Relaxed crystal structures

RbCu3S2 (C2/m), relaxed in HSEsol:
{"group": "C2/m", "cell": {"a": 14.62, "b": 3.885, "c": 8.332, "beta": 112.18}, "sites": [["Rb", "4i", 0.1354, 0, 0.0445], ["Cu", "4i", 0.0614, 0, 0.4051], ["Cu", "4i", 0.3117, 0, 0.5708], ["Cu", "4i", 0.4062, 0, 0.3637], ["S", "4i", 0.191, 0, 0.6733], ["S", "4i", 0.477, 0, 0.7528]]}

CsCu3S2 (C2/m), relaxed in r2SCAN:
{"group": "C2/m", "cell": {"a": 14.639, "b": 3.909, "c": 8.799, "beta": 110.69}, "sites": [["Cs", "4i", 0.1385, 0, 0.0434], ["Cu", "4i", 0.0636, 0, 0.4122], ["Cu", "4i", 0.3099, 0, 0.5736], ["Cu", "4i", 0.4101, 0, 0.3738], ["S", "4i", 0.1864, 0, 0.6649], ["S", "4i", 0.4726, 0, 0.741]]}

KCu2AsS3 (P-1), relaxed in r2SCAN:
{"group": "P-1", "cell": {"a": 6.291, "b": 8.866, "c": 10.321, "alpha": 90.69, "beta": 91.27, "gamma": 90.55}, "sites": [["K", "2i", 0.2061, 0.4336, 0.1266], ["K", "2i", 0.2904, 0.5638, 0.6299], ["Cu", "2i", -0.0024, 0.0955, 0.3334], ["Cu", "2i", 0.0702, 0.848, 0.0436], ["Cu", "2i", 0.4356, 0.14, 0.5378], ["Cu", "2i", 0.4834, 0.244, 0.8551], ["As", "2i", 0.0322, 0.8175, 0.3479], ["As", "2i", 0.4851, 0.9508, 0.8542], ["S", "2i", 0.1341, 0.3017, 0.8268], ["S", "2i", 0.1358, 0.2712, 0.474], ["S", "2i", 0.1524, 0.0832, 0.1387], ["S", "2i", 0.3509, 0.7298, 0.9454], ["S", "2i", 0.3537, 0.6979, 0.3348], ["S", "2i", 0.3645, 0.9144, 0.6455]]}

La2CuS4 (P21/c), relaxed in r2SCAN:
{"group": "P2_1/c", "cell": {"a": 7.753, "b": 7.581, "c": 10.905, "beta": 104.61}, "sites": [["La", "4e", 0.0294, 0.1249, 0.325], ["La", "4e", 0.4403, 0.2022, 0.139], ["Cu", "4e", 0.1781, 0.6168, 0.4961], ["S", "4e", 0.0539, 0.2123, 0.5867], ["S", "4e", 0.2528, 0.6053, 0.7073], ["S", "4e", 0.2903, 0.0673, 0.875], ["S", "4e", 0.3902, 0.5555, 0.0264]]}
